Relaxed structures: Fm-3m ZrN(100) on Pm-3m ZrRu(100)

5 cells of ZrN(100) on 5 of ZrRu(100), with [03-1] along [012]; the film is strained by +0.5% and +0.5% in the plane and +0.1% along its normal. The learned potential PET-MAD placed the film on the substrate, for up to three pairs of terminations. DFT then relaxed up to 6 Å on each side of the interface, with the rest of the substrate held and the rest of the film rigid, and the same atoms of each slab alone.

The interface (30 N, 20 Ru and 50 Zr atoms), relaxed in r2SCAN+rVV10:
100
Lattice="3.2541 6.5082 0 -6.5082 3.2541 0 0 0 38.4" pbc="T T F"
Zr 0 0.003 6.793
Zr -3.254 3.257 6.793
Zr 0 3.257 6.793
Zr -3.254 6.511 6.793
Zr 0 6.511 6.793
Ru -1.628 1.625 8.346
Ru -4.882 4.879 8.346
Ru -1.628 4.879 8.346
Ru 1.626 4.879 8.346
Ru -1.628 8.133 8.346
Zr -6.504 3.257 10.038
Zr -3.249 3.257 10.038
Zr 0.005 3.257 10.038
Zr -3.249 6.511 10.038
Zr 0.005 6.511 10.038
Ru -1.627 1.627 11.659
Ru -4.881 4.881 11.659
Ru -1.627 4.881 11.659
Ru 1.627 4.881 11.659
Ru -1.627 8.135 11.659
Zr -0.012 3.262 13.282
Zr -3.262 6.497 13.282
Zr 0.007 6.52 13.282
Zr -3.243 9.755 13.282
Zr -3.254 3.255 13.434
Ru 1.627 4.882 14.768
Ru -1.609 1.61 14.873
Ru -4.899 4.901 14.873
Ru -1.609 4.9 14.873
Ru -1.646 8.119 14.873
Zr -6.334 3.246 16.491
Zr -0.175 3.266 16.491
Zr -3.264 6.336 16.491
Zr 0.01 6.685 16.491
Ru 1.627 4.883 17.541
Zr -3.254 3.257 17.753
Ru -1.434 1.232 18.107
Ru -1.229 5.077 18.107
Ru -5.075 5.281 18.106
Ru -2.024 7.944 18.107
Zr 1.627 4.885 20.025
Zr -0.935 2.974 20.089
N -3.254 3.258 20.143
Zr -5.572 3.542 20.089
Zr -2.97 5.576 20.089
Zr -0.284 7.447 20.089
N -1.286 0.656 20.187
N 1.286 2.605 20.187
N -0.653 5.226 20.187
N -2.601 7.798 20.187
N 1.627 4.885 22.343
Zr -1.302 0.662 22.413
N -0.972 2.937 22.363
Zr -3.254 3.258 22.386
N -5.535 3.579 22.363
Zr -0.658 5.21 22.413
N -2.933 5.539 22.363
Zr -5.206 5.854 22.413
N -0.321 7.485 22.363
Zr -2.596 7.814 22.413
N -1.302 0.655 24.693
N 1.302 2.607 24.693
Zr -0.976 2.933 24.693
N -3.254 3.258 24.693
Zr -5.532 3.583 24.693
Zr 1.627 4.885 24.693
N -0.651 5.21 24.693
Zr -2.929 5.536 24.693
Zr -0.325 7.488 24.693
N -2.603 7.814 24.693
Zr -1.302 0.655 26.985
Zr 1.302 2.607 26.985
N -0.976 2.933 26.985
Zr -3.254 3.258 26.985
N -5.532 3.583 26.985
N 1.627 4.885 26.985
Zr -0.651 5.21 26.985
N -2.929 5.536 26.985
N -0.325 7.488 26.985
Zr -2.603 7.814 26.985
N -1.301 0.653 29.29
N 1.302 2.606 29.29
Zr -0.977 2.931 29.258
N -3.254 3.257 29.29
Zr -5.533 3.582 29.258
Zr 1.626 4.884 29.258
N -0.651 5.209 29.29
Zr -2.93 5.535 29.258
Zr -0.326 7.487 29.258
N -2.603 7.812 29.29
Zr -1.302 0.654 31.438
Zr 1.302 2.607 31.438
Zr -3.254 3.258 31.438
Zr -0.651 5.21 31.438
Zr -2.603 7.814 31.438
N -0.975 2.933 31.636
N -5.531 3.583 31.636
N 1.628 4.885 31.636
N -2.928 5.536 31.636
N -0.325 7.488 31.636

The strained slab of Fm-3m ZrN(100) alone (30 N and 30 Zr atoms), relaxed in r2SCAN+rVV10:
60
Lattice="3.2541 6.5082 0 -6.5082 3.2541 0 0 0 25.6" pbc="T T F"
N -1.3 0.658 7.051
N 1.303 2.611 7.051
N -3.253 3.262 7.051
N -0.649 5.214 7.051
N -2.602 7.817 7.051
Zr -0.975 2.936 7.192
Zr -5.53 3.587 7.192
Zr 1.629 4.889 7.192
Zr -2.927 5.54 7.192
Zr -0.324 7.492 7.192
N -0.975 2.937 9.33
N -5.53 3.587 9.33
N 1.629 4.889 9.33
N -2.927 5.54 9.33
N -0.324 7.492 9.33
Zr -1.3 0.659 9.405
Zr 1.303 2.611 9.405
Zr -3.253 3.262 9.405
Zr -0.649 5.214 9.405
Zr -2.602 7.818 9.405
N -1.3 0.659 11.654
N 1.303 2.611 11.654
Zr -0.975 2.937 11.654
N -3.252 3.262 11.654
Zr -5.53 3.587 11.654
Zr 1.629 4.889 11.654
N -0.649 5.215 11.654
Zr -2.927 5.54 11.654
Zr -0.324 7.492 11.654
N -2.602 7.818 11.654
Zr -1.3 0.659 13.946
Zr 1.303 2.611 13.946
N -0.975 2.937 13.946
Zr -3.252 3.262 13.946
N -5.53 3.587 13.946
N 1.629 4.889 13.946
Zr -0.649 5.215 13.946
N -2.927 5.54 13.946
N -0.324 7.492 13.946
Zr -2.602 7.818 13.946
Zr -0.976 2.936 16.219
Zr -5.532 3.586 16.219
Zr 1.627 4.888 16.219
Zr -2.928 5.539 16.219
Zr -0.325 7.491 16.219
N -1.3 0.657 16.251
N 1.303 2.61 16.251
N -3.253 3.261 16.251
N -0.649 5.213 16.251
N -2.602 7.816 16.251
Zr -1.3 0.659 18.399
Zr 1.303 2.611 18.399
Zr -3.253 3.262 18.399
Zr -0.649 5.214 18.399
Zr -2.602 7.818 18.399
N -0.974 2.937 18.597
N -5.53 3.587 18.597
N 1.629 4.889 18.597
N -2.926 5.54 18.597
N -0.323 7.492 18.597

The interface (30 N, 20 Ru and 50 Zr atoms), relaxed in r2SCAN+rVV10:
100
Lattice="3.2541 6.5082 0 -6.5082 3.2541 0 0 0 38.4" pbc="T T F"
Ru -1.629 1.621 6.594
Ru -4.883 4.875 6.594
Ru -1.629 4.875 6.594
Ru 1.625 4.875 6.594
Ru -1.629 8.129 6.594
Zr -3.255 3.247 7.847
Zr -0.001 3.247 7.847
Zr -3.255 6.502 7.847
Zr -0.001 6.502 7.847
Zr -3.255 9.756 7.847
Ru -1.628 1.624 9.58
Ru -4.882 4.878 9.58
Ru -1.628 4.878 9.58
Ru 1.626 4.878 9.58
Ru -1.628 8.133 9.58
Zr 0 0 11.138
Zr -3.254 3.254 11.138
Zr 0 3.254 11.138
Zr -3.254 6.508 11.138
Zr 0 6.508 11.138
Ru -1.641 1.637 12.8
Ru -4.871 4.895 12.8
Ru -1.627 4.881 12.818
Ru 1.617 4.868 12.8
Ru -1.614 8.126 12.8
Zr -0.001 0.001 14.271
Zr -3.243 3.268 14.433
Zr -0.013 3.266 14.434
Zr -3.242 6.498 14.434
Zr -0.012 6.497 14.434
Ru -1.673 1.657 16.006
Ru 1.598 4.837 16.006
Ru -4.853 4.925 16.005
Ru -1.584 8.109 16.005
Ru -1.627 4.882 16.174
Zr -0.003 0.003 17.205
Zr -0.078 3.062 17.798
Zr -3.448 3.333 17.796
Zr 0.191 6.421 17.797
Zr -3.17 6.704 17.799
N 0.288 2.329 20.229
N -4.173 2.97 20.228
Zr -6.503 3.254 20.249
N 0.929 6.791 20.229
N -3.531 7.432 20.229
Zr -1.937 2.535 20.32
Zr 0.724 4.566 20.321
N -1.62 4.881 20.347
Zr -3.968 5.196 20.321
Zr -1.307 7.226 20.322
N -6.503 3.253 22.525
Zr -1.621 4.88 22.538
Zr 0.325 2.274 22.559
N -1.944 2.611 22.565
Zr -4.228 2.934 22.56
N 0.648 4.558 22.566
N -3.891 5.203 22.565
Zr 0.985 6.827 22.56
N -1.299 7.15 22.566
Zr -3.568 7.487 22.56
N 0.331 2.278 24.858
Zr -1.947 2.603 24.858
N -4.225 2.928 24.858
Zr -6.503 3.254 24.858
Zr 0.656 4.555 24.858
N -1.621 4.881 24.858
Zr -3.899 5.206 24.858
N 0.982 6.833 24.858
Zr -1.296 7.159 24.858
N -3.574 7.484 24.858
Zr 0.331 2.278 27.149
N -1.947 2.603 27.149
Zr -4.225 2.928 27.149
N -6.503 3.254 27.149
N 0.656 4.555 27.149
Zr -1.621 4.881 27.149
N -3.899 5.206 27.149
Zr 0.982 6.833 27.149
N -1.296 7.159 27.149
Zr -3.574 7.484 27.149
Zr -1.948 2.602 29.423
Zr -6.504 3.253 29.423
Zr 0.655 4.554 29.423
Zr -3.9 5.205 29.423
Zr -1.297 7.158 29.423
N 0.331 2.276 29.455
N -4.225 2.927 29.455
N -1.621 4.88 29.455
N 0.982 6.832 29.455
N -3.574 7.483 29.455
Zr 0.331 2.277 31.602
Zr -4.225 2.928 31.602
Zr -1.622 4.881 31.602
Zr 0.982 6.833 31.602
Zr -3.574 7.484 31.602
N -1.946 2.603 31.8
N -6.502 3.254 31.8
N 0.657 4.555 31.8
N -3.899 5.206 31.8
N -1.295 7.159 31.8
